Relaxed point defects in ThMo6Se8 (R-3)

Each is one defect in a periodic cell, named by the atoms that it adds and removes. Nearby atoms may have rearranged, and its site needn't be the most stable one. Unless it was free, the lattice is the bulk crystal's, which may come from another functional.

One Se vacancy (Mo24Se31Th4), relaxed in r2SCAN:
59
Lattice="0 10.9828 3.9849 9.5114 -5.4914 3.9849 9.5114 5.4914 -3.9849" pbc="T T T"
Th 9.511 5.491 -3.963
Se 7.829 2.459 -1.014
Se 12.979 5.55 -1.014
Se 7.727 8.465 -1.014
Mo 5.429 1.378 -0.898
Mo 14.904 1.366 -0.893
Mo 3.243 2.884 -0.893
Mo 12.724 2.885 -0.889
Mo 5.648 4.012 -0.889
Mo 15.115 4.013 -0.898
Mo 10.162 9.576 -0.889
Mo 7.99 11.084 -0.898
Mo 10.388 12.224 -0.893
Mo 8.669 4.308 0.87
Mo 10.958 5.353 0.87
Mo 8.908 6.813 0.87
Se 6.557 -0.295 0.975
Se 16.137 -0.294 0.991
Se 1.189 2.646 0.991
Se 10.697 2.711 0.962
Se 16 5.826 0.975
Se 6.511 5.855 0.962
Se 11.326 7.908 0.962
Se 5.978 10.943 0.975
Se 11.209 14.122 0.991
Se 4.767 2.753 1.117
Se 14.255 2.752 1.117
Se 9.512 10.97 1.117
Se 9.517 -0.012 2.865
Se 4.742 8.238 2.865
Se 14.275 8.248 2.865
Se 7.758 -3.098 3.008
Se 13.076 0.046 3.015
Se 7.695 3.046 3.025
Se 3.013 5.127 3.015
Se 12.538 5.141 3.025
Se 8.301 8.287 3.025
Se 17.827 8.268 3.008
Se 2.949 11.304 3.008
Se 12.445 11.301 3.015
Mo 10.153 4.103 3.095
Mo 7.989 5.63 3.095
Mo 10.393 6.741 3.095
Th 4.791 2.734 3.986
Th 14.259 2.782 3.986
Th 9.484 10.958 3.986
Mo 8.635 -1.275 4.874
Mo 11.041 -0.152 4.88
Mo 8.856 1.373 4.875
Mo 3.859 6.989 4.88
Mo 13.406 6.982 4.875
Mo 6.273 8.118 4.875
Mo 15.81 8.116 4.874
Mo 4.089 9.634 4.874
Mo 13.634 9.638 4.88
Se 11.325 2.409 4.955
Se 5.935 5.462 4.955
Se 11.274 8.603 4.955
Se 9.511 5.491 5.131
